Relaxed point defects in K2SnPdS4 (I4/mcm)

Each is one defect in a periodic cell, named by the atoms that it adds and removes. Nearby atoms may have rearranged, and its site needn't be the most stable one. Unless it was free, the lattice is the bulk crystal's, which may come from another functional.

One S vacancy (K16Pd8S31Sn8, charge -2), relaxed in r2SCAN+rVV10:
63
Lattice="-7.5655 -7.5655 0 7.5655 -7.5655 0 0 0 13.4251" pbc="T T T"
K -0.088 -14.995 0.013
K -3.656 -11.435 0.014
K 3.66 -11.341 0.016
K -0.004 -7.67 0.011
Pd -3.784 -7.566 0.001
Pd 3.729 -7.615 0.03
Pd 0.011 -3.776 0.006
Pd -0.094 -11.425 0.066
S 4.932 -8.827 1.691
S -2.549 -8.749 1.671
S 2.517 -6.416 1.689
S -4.968 -6.334 1.667
S -1.189 -4.97 1.696
S 1.244 -2.542 1.652
S -1.222 -12.577 1.816
Sn 0.345 -11.047 2.997
K -0.001 -14.989 3.378
K -3.633 -11.35 3.371
Sn 3.777 -7.57 3.4
Sn -3.755 -7.537 3.373
K -0.009 -7.53 3.434
K -3.733 -3.801 3.437
Sn 0.052 -3.738 3.359
S -1.133 -10.149 4.929
S 1.211 -12.512 4.961
S -4.976 -8.764 5.035
S 2.534 -8.821 5.013
S 4.983 -6.366 5.069
S -2.541 -6.329 5.068
S 1.246 -4.957 5.063
S -1.175 -2.54 5.052
Pd 0.026 -11.328 6.624
K 0.022 -15.021 6.693
K -3.663 -11.323 6.687
K 3.696 -11.339 6.723
Pd -3.771 -7.561 6.717
K 0.013 -7.649 6.719
Pd 3.766 -7.583 6.732
Pd 0.008 -3.773 6.718
S -1.195 -10.124 8.344
S 1.214 -12.54 8.361
S -4.995 -8.781 8.367
S 4.985 -6.359 8.401
S -2.569 -6.346 8.403
S 1.202 -4.997 8.387
S -1.221 -2.58 8.378
S 2.568 -8.779 8.453
K 3.763 -3.781 10.038
K -0.002 -0.01 10.043
Sn -0.051 -11.383 10.079
K 3.717 -11.329 10.082
Sn -3.793 -7.576 10.068
K 0.015 -7.622 10.081
Sn 3.805 -7.54 10.109
Sn -0.02 -3.795 10.079
S -1.391 -12.721 11.517
S 1.131 -10.197 11.817
S -2.59 -8.792 11.763
S 4.968 -8.812 11.802
S -5.008 -6.366 11.758
S 2.53 -6.378 11.796
S -1.223 -5.001 11.779
S 1.209 -2.571 11.75

One S vacancy (K16Pd8S31Sn8, charge -1, atomic moments summing to 0.8 μB), relaxed in r2SCAN+rVV10:
63
Lattice="-7.5655 -7.5655 0 7.5655 -7.5655 0 0 0 13.4251" pbc="T T T"
K 3.721 -11.354 0.003
Pd -3.784 -7.567 0.002
K -0.014 -7.613 0
Pd 3.733 -7.612 0.022
K 7.5 -7.501 0.017
Pd 0.009 -3.779 0.007
K 3.846 -3.849 0.017
Pd -0.122 -11.471 0.06
S -2.554 -8.751 1.673
S 4.925 -8.829 1.69
S 2.514 -6.422 1.683
S -4.969 -6.335 1.665
S -1.189 -4.972 1.688
S 1.236 -2.553 1.654
S -1.288 -12.642 1.795
Sn 0.257 -11.116 2.98
K 0.001 -15.023 3.376
K -3.67 -11.348 3.374
Sn 3.79 -7.552 3.393
Sn -3.761 -7.539 3.372
K -0.005 -7.536 3.426
K -3.745 -3.789 3.428
Sn 0.044 -3.747 3.364
S 1.199 -12.491 4.927
S -1.129 -10.158 4.906
S -4.976 -8.76 5.044
S 2.564 -8.783 5.05
S 4.988 -6.359 5.086
S -2.553 -6.337 5.075
S 1.24 -4.965 5.063
S -1.181 -2.546 5.053
Pd 0.026 -11.324 6.61
K 0.034 -15.035 6.696
K -3.685 -11.314 6.694
K 3.72 -11.347 6.719
Pd -3.77 -7.561 6.72
K 0.003 -7.627 6.717
Pd 3.777 -7.57 6.734
Pd 0.007 -3.775 6.719
S -1.185 -10.127 8.338
S 1.213 -12.527 8.351
S -4.99 -8.774 8.368
S 2.573 -8.775 8.423
S -2.568 -6.351 8.398
S 4.991 -6.358 8.398
S 1.207 -4.992 8.386
S -1.214 -2.573 8.376
Sn -0.027 -11.361 10.074
K 3.737 -11.332 10.079
Sn -3.786 -7.573 10.071
K 0.013 -7.605 10.078
Sn 3.796 -7.555 10.098
K 7.564 -7.565 10.054
Sn -0.014 -3.787 10.075
K 3.778 -3.783 10.053
S -1.313 -12.652 11.626
S -2.587 -8.786 11.769
S 4.975 -8.8 11.791
S -5.003 -6.369 11.762
S 2.545 -6.373 11.783
S -1.218 -4.993 11.778
S 1.205 -2.573 11.763
S 1.143 -10.194 11.85

One Pd vacancy (K16Pd7S32Sn8, charge -2), loosely relaxed in r2SCAN+rVV10:
63
Lattice="-7.5655 -7.5655 0 7.5655 -7.5655 0 0 0 13.4251" pbc="T T T"
K -0.102 -14.889 0.002
K -3.54 -11.451 0.003
Pd 3.78 -7.567 -0.001
Pd -0.004 -3.784 0
S 2.558 -6.344 1.647
S -1.218 -5.004 1.649
S -2.581 -8.766 1.672
S 5.002 -8.787 1.656
S -4.988 -6.361 1.661
S 1.211 -2.573 1.661
S 1.362 -9.988 1.931
S -1.382 -12.732 1.951
Sn -0.003 -11.356 3.265
Sn 3.791 -7.55 3.335
Sn -0.005 -3.795 3.338
K 3.774 -11.334 3.383
Sn -3.783 -7.556 3.365
K 0.012 -7.575 3.384
K 7.555 -7.567 3.388
K 3.783 -3.791 3.388
S 1.202 -12.552 5.04
S -1.203 -10.148 5.032
S 2.595 -8.75 5.049
S -1.207 -2.583 5.043
S -4.995 -8.773 5.05
S 4.975 -6.371 5.065
S -2.572 -6.35 5.06
S 1.202 -4.992 5.052
K -0.024 -15.048 6.714
K -3.702 -11.372 6.714
Pd -0.002 -11.35 6.712
K 3.699 -11.324 6.71
Pd -3.783 -7.565 6.712
K 0.023 -7.649 6.71
Pd 3.781 -7.566 6.712
Pd -0.002 -3.785 6.712
S 1.202 -12.55 8.393
S -1.204 -10.145 8.384
S -4.993 -8.779 8.366
S 2.589 -8.76 8.36
S -2.572 -6.358 8.375
S 4.969 -6.381 8.373
S 1.204 -4.983 8.381
S -1.205 -2.576 8.371
K 3.78 -11.34 10.036
K 0.009 -7.567 10.036
K 7.551 -7.559 10.041
K 3.788 -3.797 10.041
Sn -3.783 -7.574 10.061
Sn 3.775 -7.579 10.088
Sn -0.001 -3.775 10.086
Sn -0.001 -11.342 10.16
S -1.366 -12.712 11.491
S 1.378 -9.967 11.476
S -2.579 -8.774 11.764
S 5.002 -8.79 11.777
S -4.99 -6.364 11.753
S 2.559 -6.347 11.768
S -1.217 -4.996 11.763
S 1.212 -2.566 11.775
K 3.541 -11.249 13.422
K 0.098 -7.806 13.423
Pd -3.785 -7.567 13.423

One Pd vacancy (K16Pd7S32Sn8, charge -1, atomic moments summing to 0.7 μB), relaxed in r2SCAN+rVV10:
63
Lattice="-7.5655 -7.5655 0 7.5655 -7.5655 0 0 0 13.4251" pbc="T T T"
K 3.604 -11.289 0.003
K 0.06 -7.742 0.005
Pd -3.785 -7.567 0
Pd -0.003 -3.784 -0.001
S 2.571 -6.347 1.647
S -2.577 -8.768 1.671
S 4.999 -8.774 1.654
S -4.991 -6.358 1.66
S -1.215 -4.997 1.652
S 1.213 -2.575 1.659
S -1.345 -12.693 1.873
S 1.354 -9.997 1.918
Sn -0.012 -11.357 3.291
Sn 3.799 -7.543 3.344
Sn 0 -3.79 3.341
Sn -3.786 -7.559 3.362
K -0.005 -7.555 3.382
K -3.771 -3.786 3.381
K 3.78 -3.782 3.379
K -0.002 -0.005 3.375
S 1.196 -12.551 5.047
S -1.208 -10.146 5.039
S -4.996 -8.772 5.048
S 2.588 -8.753 5.033
S -1.206 -2.581 5.042
S -2.578 -6.352 5.056
S 4.988 -6.37 5.07
S 1.205 -4.99 5.052
K -0.011 -15.09 6.715
K -3.738 -11.364 6.712
Pd -0.002 -11.35 6.712
K 3.736 -11.333 6.712
Pd -3.784 -7.566 6.713
K 0.009 -7.608 6.709
Pd 3.782 -7.567 6.712
Pd -0.002 -3.785 6.712
S 1.206 -12.551 8.385
S -1.198 -10.146 8.378
S -4.991 -8.781 8.367
S 2.575 -8.763 8.355
S -2.571 -6.359 8.376
S 4.975 -6.379 8.391
S 1.203 -4.986 8.382
S -1.207 -2.578 8.373
K 0.001 -7.562 10.049
K -3.784 -3.784 10.045
K 3.767 -3.779 10.043
K 0.004 -0.013 10.043
Sn 0.009 -11.342 10.133
Sn -3.782 -7.573 10.061
Sn 3.764 -7.588 10.08
Sn -0.004 -3.779 10.083
S -1.358 -12.702 11.505
S 1.341 -10.007 11.554
S -2.578 -8.771 11.764
S 4.992 -8.785 11.777
S -4.989 -6.365 11.753
S 2.563 -6.357 11.77
S -1.219 -4.994 11.765
S 1.21 -2.57 11.773
K -0.062 -14.953 13.419
K -3.606 -11.408 13.421
Pd 3.78 -7.567 13.424

One Sn vacancy (K16Pd8S32Sn7, charge -4), relaxed in r2SCAN+rVV10:
63
Lattice="-7.5655 -7.5655 0 7.5655 -7.5655 0 0 0 13.4251" pbc="T T T"
K -0.055 -15.062 0.02
K -3.717 -11.397 0.015
K 3.702 -11.28 0.033
K 0.062 -7.645 0.027
Pd 0 -3.781 0.002
Pd 3.785 -7.559 0.081
S -1.272 -12.611 1.401
S 1.227 -10.116 1.445
S -2.59 -8.752 1.588
S -4.977 -6.363 1.573
S 4.998 -8.771 1.748
S 2.566 -6.339 1.739
S -1.207 -4.989 1.652
S 1.206 -2.579 1.664
K -3.213 -11.343 3.348
Sn -3.783 -7.548 3.296
K -0.001 -14.53 3.356
K 3.211 -11.343 3.364
K -0.001 -8.119 3.356
Sn 3.782 -7.549 3.417
Sn 0 -3.793 3.356
S -4.997 -8.773 4.965
S -2.564 -6.34 4.974
S -1.206 -2.579 5.049
S 2.589 -8.752 5.124
S 4.976 -6.363 5.139
S 1.207 -4.99 5.06
S 1.277 -12.619 5.313
S -1.221 -10.123 5.264
Pd -3.782 -7.561 6.631
K 0.054 -15.064 6.694
K 3.719 -11.397 6.697
K -3.7 -11.28 6.679
K -0.063 -7.648 6.683
Pd 0 -3.781 6.71
Pd 0.014 -11.361 6.813
Pd 3.783 -7.565 6.788
S -5.004 -8.788 8.314
S -2.56 -6.344 8.321
S 2.575 -8.773 8.449
S 1.216 -4.995 8.39
S -1.215 -2.565 8.384
S 1.271 -12.609 8.501
S -1.257 -10.083 8.47
S 4.989 -6.361 8.455
Sn -3.783 -7.569 9.987
K 0 -15.102 10.069
K -3.756 -11.347 10.061
Sn 0.001 -11.336 10.068
K 3.758 -11.347 10.075
K 0 -7.588 10.068
Sn 0.001 -3.776 10.068
Sn 3.782 -7.569 10.151
S -1.269 -12.606 11.639
S 1.26 -10.081 11.665
S -2.575 -8.773 11.688
S -4.989 -6.36 11.682
S -1.215 -4.994 11.747
S 5.005 -8.787 11.823
S 2.561 -6.343 11.816
S 1.216 -2.566 11.754
Pd -0.015 -11.35 13.324
Pd -3.785 -7.566 13.349

One Sn vacancy (K16Pd8S32Sn7, charge -3, atomic moments summing to 0.7 μB), relaxed in r2SCAN+rVV10:
63
Lattice="-7.5655 -7.5655 0 7.5655 -7.5655 0 0 0 13.4251" pbc="T T T"
K -0.048 -15.077 0.023
K -3.741 -11.382 0.012
Pd -0.017 -11.353 0.008
K 3.703 -11.286 0.039
K 0.051 -7.635 0.027
Pd 0 -3.781 0.002
Pd 3.784 -7.562 0.081
S -1.283 -12.604 1.461
S 1.184 -10.142 1.543
S -2.584 -8.754 1.585
S -4.98 -6.359 1.572
S 2.566 -6.35 1.737
S -1.209 -4.99 1.655
S 1.207 -2.575 1.666
S 4.991 -8.774 1.75
K -3.357 -11.343 3.344
Sn -3.783 -7.55 3.286
K 0 -14.641 3.357
K 3.352 -11.343 3.368
K 0 -7.953 3.356
Sn 3.783 -7.55 3.426
Sn 0 -3.789 3.356
S -4.989 -8.775 4.962
S -2.565 -6.352 4.975
S -1.208 -2.577 5.046
S 2.584 -8.755 5.127
S 4.98 -6.359 5.139
S 1.208 -4.991 5.057
S -1.178 -10.151 5.165
S 1.288 -12.612 5.256
Pd -3.782 -7.564 6.633
K 0.047 -15.081 6.69
Pd 0.02 -11.357 6.705
K 3.743 -11.383 6.7
K -3.702 -11.287 6.673
K -0.051 -7.639 6.683
Pd 0.001 -3.782 6.709
Pd 3.782 -7.562 6.786
S -4.998 -8.786 8.309
S -2.561 -6.349 8.318
S -1.235 -10.105 8.432
S 2.576 -8.773 8.449
S 1.217 -4.994 8.385
S -1.211 -2.566 8.381
S 1.247 -12.584 8.458
S 4.991 -6.36 8.454
Sn -3.783 -7.568 9.989
K 0 -15.104 10.069
K -3.759 -11.347 10.061
Sn 0.001 -11.339 10.068
K 3.76 -11.347 10.075
K 0 -7.586 10.068
Sn 3.783 -7.568 10.148
Sn 0.001 -3.779 10.068
S -1.246 -12.582 11.68
S 1.236 -10.103 11.703
S -2.576 -8.773 11.688
S -4.991 -6.359 11.683
S 4.998 -8.785 11.829
S 2.563 -6.348 11.819
S -1.217 -4.992 11.752
S 1.212 -2.565 11.757
Pd -3.783 -7.564 13.351

One interstitial S atom (K16Pd8S33Sn8, charge -2), loosely relaxed in r2SCAN+rVV10:
65
Lattice="-7.5655 -7.5655 0 7.5655 -7.5655 0 0 0 13.4251" pbc="T T T"
S -5.087 -6.275 0.193
S -1.267 -12.562 1.644
S 1.18 -10.106 1.645
S 2.491 -6.294 1.632
S -2.632 -8.736 1.744
S 4.914 -8.699 1.667
S -1.262 -4.979 1.658
S 1.171 -2.547 1.655
S -5.226 -6.094 2.355
K -3.782 -11.274 3.349
Sn -0.036 -11.341 3.312
Sn 3.695 -7.478 3.346
Sn 0.016 -3.822 3.334
K 3.819 -11.226 3.417
K -0.082 -7.594 3.353
K 7.465 -7.613 3.394
Sn -3.749 -7.593 3.494
S 1.172 -12.539 4.991
S -1.267 -10.109 4.973
S 2.54 -8.756 5.025
S 4.964 -6.339 5.042
S 1.248 -5.05 4.999
S -1.171 -2.625 5.059
S -4.968 -8.823 5.189
S -2.53 -6.402 5.216
Pd -0.022 -11.351 6.634
K -7.47 -7.605 6.716
Pd 3.774 -7.579 6.691
K -3.767 -3.907 6.725
Pd 0.055 -3.862 6.687
K -3.697 -11.291 6.759
K -0.077 -7.69 6.765
Pd -3.75 -7.627 6.899
S 1.205 -12.58 8.119
S 2.586 -8.812 8.336
S 1.257 -5.082 8.35
S -1.162 -2.673 8.333
S -1.088 -10.3 8.442
S 4.99 -6.398 8.355
S -4.941 -8.811 8.563
S -2.581 -6.448 8.588
K -3.687 -11.37 10.029
K -0.021 -7.709 10.034
Sn 3.713 -7.543 10.039
Sn 0.046 -3.881 10.046
K -3.71 -3.735 10.007
K -0.114 -0.143 9.981
Sn 0.222 -11.623 10.121
Sn -3.836 -7.571 10.424
S -5.564 -5.873 11.029
S -2.226 -9.172 11.55
S 4.914 -8.735 11.747
S 2.5 -6.329 11.722
S 1.188 -2.607 11.747
S -1.276 -12.599 11.773
S 1.219 -10.127 11.769
S -1.222 -5.011 11.754
Pd -3.538 -7.853 12.982
Pd -0.023 -11.359 13.407
K -3.747 -11.263 13.405
K 3.781 -11.18 13.395
K -0.123 -7.639 13.4
K 7.392 -7.582 13.355
Pd 3.708 -7.509 13.405
Pd -0.027 -3.788 13.413

One interstitial K atom (K17Pd8S32Sn8, charge +1), relaxed in r2SCAN+rVV10:
65
Lattice="-7.5655 -7.5655 0 7.5655 -7.5655 0 0 0 13.4251" pbc="T T T"
K -6.342 -8.221 0.031
Pd -3.564 -7.392 0.003
Pd 0.034 -3.952 0.003
S 2.594 -6.391 1.647
S -1.222 -12.241 1.721
S 1.316 -10.064 1.667
S 4.945 -8.872 1.695
S -2.518 -8.734 1.662
S -4.853 -6.246 1.704
S -1.242 -5.062 1.669
S 1.293 -2.89 1.746
K -3.745 -11.342 3.425
Sn 0.113 -11.214 3.409
K -7.533 -7.567 3.375
K 0.038 -7.565 3.36
Sn 3.777 -7.588 3.372
Sn -3.688 -7.528 3.385
Sn -0.047 -3.924 3.426
K -3.749 -3.773 3.399
S 1.235 -12.549 5.047
S -4.938 -8.727 5.048
S 5.014 -6.385 5.045
S -1.17 -10.075 5.071
S 2.574 -8.796 5.053
S -2.494 -6.314 5.069
S 1.245 -5.049 5.092
S -1.169 -2.577 5.052
K -3.748 -11.341 6.71
Pd 0.034 -11.32 6.703
K -7.534 -7.557 6.711
K 0.035 -7.557 6.711
Pd 3.793 -7.583 6.706
Pd -3.722 -7.522 6.715
K -3.75 -3.776 6.71
Pd 0.041 -3.796 6.716
S -1.173 -10.066 8.323
S 2.567 -8.797 8.349
S 1.235 -12.545 8.371
S -4.944 -8.729 8.37
S 5.01 -6.386 8.379
S -2.503 -6.317 8.374
S 1.243 -5.042 8.352
S -1.169 -2.572 8.369
K -3.759 -11.338 9.994
Sn 0.115 -11.191 9.992
K -7.533 -7.564 10.046
Sn 3.764 -7.593 10.039
Sn -3.704 -7.537 10.049
Sn -0.049 -3.907 10.01
K -3.76 -3.784 10.02
K 0.027 -7.556 10.061
S -1.23 -12.216 11.671
S 1.314 -10.058 11.749
S 4.921 -8.887 11.717
S -4.875 -6.26 11.728
S 1.283 -2.865 11.696
S -2.525 -8.734 11.773
S 2.588 -6.392 11.762
S -1.246 -5.057 11.753
K -3.758 -11.336 13.422
Pd 0.034 -11.161 13.415
Pd 3.623 -7.741 13.42
K 0.03 -7.561 13.423
K 6.359 -6.874 13.384
K -3.751 -3.784 13.423

One interstitial Pd atom (K16Pd9S32Sn8, charge +2), relaxed in r2SCAN+rVV10:
65
Lattice="-7.5655 -7.5655 0 7.5655 -7.5655 0 0 0 13.4251" pbc="T T T"
Pd 0.076 -10.907 0.003
Pd 3.71 -7.523 -0.001
K -0.012 -7.412 0
Pd 0.143 -3.845 -0.001
K -0.363 -0.796 0.003
S -0.711 -12.571 1.496
S -4.804 -6.238 1.548
S -1.173 -4.936 1.645
S 1.305 -9.859 1.742
S -2.579 -8.835 1.676
S 4.852 -8.744 1.718
S 2.55 -6.283 1.659
S 1.36 -2.645 1.705
Sn 0.254 -11.257 3.398
Sn -3.876 -7.721 3.37
Sn 3.613 -7.566 3.395
K 7.46 -7.581 3.365
K -0.132 -7.509 3.38
K 3.85 -3.878 3.387
K -3.652 -3.774 3.391
Sn 0.075 -3.809 3.374
S -1.204 -10.275 5.024
S -5.12 -8.886 5.035
S 1.301 -12.609 5.064
S 2.453 -8.839 5.052
S -2.721 -6.459 5.053
S 4.916 -6.436 5.067
S 1.21 -5.085 5.059
S -1.167 -2.62 5.052
Pd 0.031 -11.445 6.713
Pd -3.925 -7.672 6.709
Pd 3.694 -7.652 6.712
K -0.094 -7.636 6.712
K 7.468 -7.589 6.711
Pd 0.022 -3.855 6.712
K 3.756 -3.888 6.71
K -3.739 -3.786 6.712
S 1.299 -12.601 8.374
S -1.204 -10.265 8.388
S -5.124 -8.89 8.369
S 2.458 -8.845 8.369
S -2.716 -6.466 8.373
S 4.923 -6.44 8.359
S 1.216 -5.08 8.371
S -1.161 -2.616 8.367
Sn 0.246 -11.241 10.027
Sn -3.877 -7.737 10.042
Sn 3.622 -7.573 10.027
K -0.126 -7.501 10.043
K 3.855 -3.886 10.031
K -3.649 -3.778 10.029
K 7.466 -7.579 10.064
Sn 0.08 -3.802 10.051
S 1.296 -9.85 11.694
S -2.58 -8.844 11.743
S 4.852 -8.748 11.714
S 1.364 -2.646 11.728
S 2.551 -6.286 11.753
S -4.814 -6.246 11.85
S -1.172 -4.935 11.771
S -0.721 -12.557 11.923
Pd 1.011 -13.426 13.416
K -3.678 -11.428 13.422
K 3.869 -11.188 13.422
Pd -3.656 -7.555 13.415

One interstitial Pd atom (K16Pd9S32Sn8, charge +1, atomic moments summing to 0.8 μB), loosely relaxed in r2SCAN+rVV10:
65
Lattice="-7.5655 -7.5655 0 7.5655 -7.5655 0 0 0 13.4251" pbc="T T T"
K 3.805 -11.278 -0.001
Pd 3.723 -7.567 -0.001
K -0.343 -0.801 0.002
S -0.897 -12.506 1.538
S -4.866 -6.328 1.579
S 1.289 -9.9 1.741
S -2.542 -8.839 1.691
S 4.864 -8.799 1.712
S 2.578 -6.308 1.659
S -1.181 -4.962 1.652
S 1.352 -2.675 1.699
K 7.527 -7.549 3.32
Sn 0.149 -11.258 3.373
Sn -3.825 -7.681 3.37
Sn 3.67 -7.576 3.389
K -0.081 -7.513 3.378
K 3.861 -3.86 3.375
K -3.705 -3.813 3.378
Sn 0.058 -3.811 3.373
S 1.255 -12.576 5.044
S -1.212 -10.204 5.043
S -5.068 -8.865 5.039
S -1.176 -2.606 5.044
S 2.493 -8.821 5.058
S -2.657 -6.431 5.064
S 4.958 -6.423 5.057
S 1.218 -5.062 5.061
Pd 0.015 -11.396 6.71
Pd -3.861 -7.655 6.711
K -0.06 -7.609 6.71
Pd 3.729 -7.627 6.711
K 7.526 -7.586 6.711
K 3.771 -3.864 6.711
K -3.754 -3.802 6.711
Pd 0.023 -3.83 6.711
S 1.257 -12.571 8.384
S -1.21 -10.199 8.368
S -5.068 -8.866 8.374
S 2.497 -8.827 8.356
S -2.657 -6.434 8.366
S 4.961 -6.43 8.373
S 1.223 -5.058 8.367
S -1.17 -2.602 8.373
Sn 0.151 -11.245 10.046
Sn 3.672 -7.589 10.034
K -0.08 -7.506 10.043
K 3.864 -3.866 10.047
K -3.702 -3.814 10.044
Sn 0.062 -3.805 10.049
Sn -3.825 -7.691 10.051
K 7.53 -7.546 10.104
S 1.284 -9.89 11.688
S -2.542 -8.843 11.737
S 4.862 -8.805 11.72
S 1.354 -2.675 11.733
S -4.865 -6.33 11.832
S 2.577 -6.313 11.755
S -1.181 -4.96 11.762
S -0.9 -12.498 11.872
Pd 0.926 -13.419 13.414
K -3.668 -11.413 13.424
Pd 0.029 -10.928 13.423
Pd -3.68 -7.61 13.422
K -0.011 -7.448 13.423
Pd 0.128 -3.87 13.423

One interstitial Sn atom (K16Pd8S32Sn9, charge +4), loosely relaxed in r2SCAN+rVV10:
65
Lattice="-7.5655 -7.5655 0 7.5655 -7.5655 0 0 0 13.4251" pbc="T T T"
Pd 0.481 -3.844 0.119
Sn -2.24 -5.841 1.093
S -1.243 -12.594 1.645
S 4.789 -8.627 1.64
S -2.544 -8.451 1.601
S -5.025 -6.184 1.584
S 1.135 -10.174 1.67
S 2.658 -6.038 1.657
S 0.525 -5.52 1.691
S 1.468 -2.426 1.746
Sn 0.024 -11.465 3.366
K -3.527 -11.267 3.421
K 7.371 -7.593 3.363
Sn -4.027 -7.507 3.409
K 3.733 -11.202 3.454
Sn 3.702 -7.548 3.486
K -0.075 -7.805 3.601
Sn 0.544 -3.616 3.642
S 1.247 -12.712 5.004
S -5.124 -8.886 4.974
S -2.663 -6.379 4.983
S -1.155 -10.257 5.078
S 2.492 -8.784 5.101
S 4.957 -6.347 5.095
S -1.161 -2.753 5.051
S 1.378 -5.072 5.306
Pd -3.883 -7.643 6.646
Pd 0.036 -11.501 6.691
K 3.697 -11.398 6.735
Pd 3.72 -7.563 6.742
K 7.46 -7.649 6.725
K -3.712 -11.363 6.775
K -0.084 -7.637 6.786
Pd -0.009 -3.899 6.843
S -1.19 -10.249 8.302
S -5.097 -8.852 8.29
S -2.667 -6.407 8.262
S 1.209 -12.722 8.37
S 2.509 -8.785 8.373
S 4.933 -6.358 8.385
S -1.303 -2.705 8.443
S 1.136 -5.063 8.552
Sn -3.947 -7.545 9.921
Sn -0.066 -11.506 9.986
K -3.816 -11.312 10.043
K 3.709 -11.343 10.024
K -0.135 -7.668 10.006
K 7.398 -7.615 10.031
Sn 3.645 -7.497 10.04
Sn -0.053 -3.788 10.18
S -1.283 -12.601 11.747
S 1.123 -10.262 11.651
S -2.71 -8.675 11.681
S -5.109 -6.313 11.653
S 2.418 -6.25 11.702
S 4.822 -8.624 11.825
S 1.105 -2.421 11.788
S -1.078 -5.004 12.151
K 0.163 -7.956 13.205
K -3.618 -11.218 13.34
K 3.505 -10.969 13.307
Pd -3.93 -7.487 13.29
Pd -0.056 -11.4 13.387
K 7.413 -7.522 13.406
Pd 3.581 -7.396 13.408

One interstitial Sn atom (K16Pd8S32Sn9, charge +2), relaxed in r2SCAN+rVV10:
65
Lattice="-7.5655 -7.5655 0 7.5655 -7.5655 0 0 0 13.4251" pbc="T T T"
K -3.645 -11.478 0.046
Pd 0.08 -11.165 0.045
Sn -6.23 -8.357 0.015
Pd 3.573 -7.816 0.042
Pd -3.661 -7.593 0.032
K 0.051 -7.581 0.039
Pd 0.114 -3.944 0.041
K -3.792 -3.838 0.04
K 6.233 -6.863 0.056
S 1.332 -10.043 1.723
S 4.899 -8.943 1.747
S -2.523 -8.818 1.71
S -4.916 -6.41 1.711
S 2.587 -6.421 1.695
S -1.198 -5.001 1.699
S 1.413 -2.847 1.701
S -1.155 -12.232 1.794
K -0.031 -15.033 3.366
Sn 3.738 -7.657 3.418
K 0.021 -7.507 3.41
K -3.776 -3.838 3.441
Sn 0.125 -11.15 3.486
Sn -3.713 -7.637 3.451
K 3.86 -3.869 3.478
Sn -0.051 -3.806 3.45
S 1.213 -12.527 5.11
S -1.209 -10.039 5.124
S -5.007 -8.796 5.083
S 2.508 -8.833 5.097
S -2.559 -6.353 5.095
S 4.958 -6.439 5.097
S 1.21 -4.962 5.115
S -1.199 -2.51 5.081
Pd -3.785 -7.575 6.74
K 0.021 -7.527 6.749
K -3.779 -3.779 6.749
K 0.008 -15.072 6.753
K -3.732 -11.376 6.753
Pd 0 -11.293 6.758
Pd 3.737 -7.633 6.753
Pd 0.014 -3.721 6.754
S 1.219 -12.523 8.409
S -1.199 -10.038 8.39
S -4.993 -8.8 8.398
S 2.516 -8.837 8.405
S -2.549 -6.358 8.388
S 4.963 -6.444 8.415
S 1.22 -4.963 8.391
S -1.19 -2.505 8.423
Sn 0.129 -11.15 10.034
Sn -3.693 -7.651 10.032
K 3.874 -3.876 10.029
K -0.022 -15.026 10.137
Sn 3.746 -7.665 10.09
K 0.041 -7.503 10.09
K -3.76 -3.837 10.061
Sn -0.045 -3.808 10.052
S -1.146 -12.25 11.719
S 1.338 -10.046 11.799
S 4.902 -8.944 11.775
S -2.512 -8.815 11.796
S -4.896 -6.414 11.762
S 2.592 -6.425 11.804
S -1.19 -5.007 11.797
S 1.432 -2.876 11.809

One interstitial Sn atom (K16Pd8S32Sn9, charge +1, atomic moments summing to 0.8 μB), loosely relaxed in r2SCAN+rVV10:
65
Lattice="-7.5655 -7.5655 0 7.5655 -7.5655 0 0 0 13.4251" pbc="T T T"
Pd -0.041 -11.369 0.033
K 3.667 -11.334 0.04
K 0.538 -7.76 0.02
Pd 3.78 -7.56 0.045
K 7.179 -7.501 0.042
Pd -2.27 -6.965 0.033
K 3.787 -3.87 0.027
Pd -0.052 -3.818 0.019
Sn -4.707 -8.052 0.071
S -1.31 -5.076 1.582
S -1.291 -12.53 1.7
S 1.189 -10.213 1.727
S 4.909 -8.821 1.729
S 2.616 -6.309 1.724
S 1.106 -2.628 1.725
S -2.472 -8.668 1.787
S -5.242 -6.226 1.941
Sn -0.055 -11.385 3.417
K 3.703 -11.319 3.44
K -0.003 -7.596 3.409
Sn 3.753 -7.567 3.43
K 7.477 -7.612 3.45
Sn -3.835 -7.498 3.434
Sn -0.091 -3.882 3.403
K 3.734 -3.783 3.429
S 1.141 -12.578 5.114
S -1.259 -10.144 5.083
S -4.999 -8.783 5.092
S 2.523 -8.772 5.096
S 4.966 -6.361 5.11
S -2.603 -6.318 5.111
S 1.152 -5.052 5.091
S -1.289 -2.646 5.079
Pd -0.058 -3.835 6.738
Pd -0.065 -11.355 6.755
K 3.685 -11.356 6.75
Pd -3.8 -7.56 6.764
K -0.056 -7.616 6.754
Pd 3.747 -7.572 6.757
K 7.535 -7.59 6.751
K 3.761 -3.797 6.753
S 1.148 -12.578 8.386
S -1.259 -10.133 8.425
S -5.006 -8.784 8.419
S 2.533 -8.781 8.41
S 4.975 -6.372 8.411
S -2.6 -6.33 8.42
S 1.163 -5.038 8.399
S -1.276 -2.626 8.392
Sn -0.042 -11.375 10.078
K 3.73 -11.329 10.066
K 0.007 -7.589 10.092
Sn 3.768 -7.589 10.085
K 7.492 -7.61 10.068
Sn -3.818 -7.53 10.088
Sn -0.071 -3.847 10.076
K 3.753 -3.779 10.074
S -5.176 -6.23 11.604
S -2.471 -8.715 11.744
S -1.28 -12.536 11.782
S 1.205 -10.22 11.776
S 4.914 -8.832 11.801
S 2.626 -6.314 11.769
S 1.125 -2.61 11.775
S -1.291 -5.052 11.859
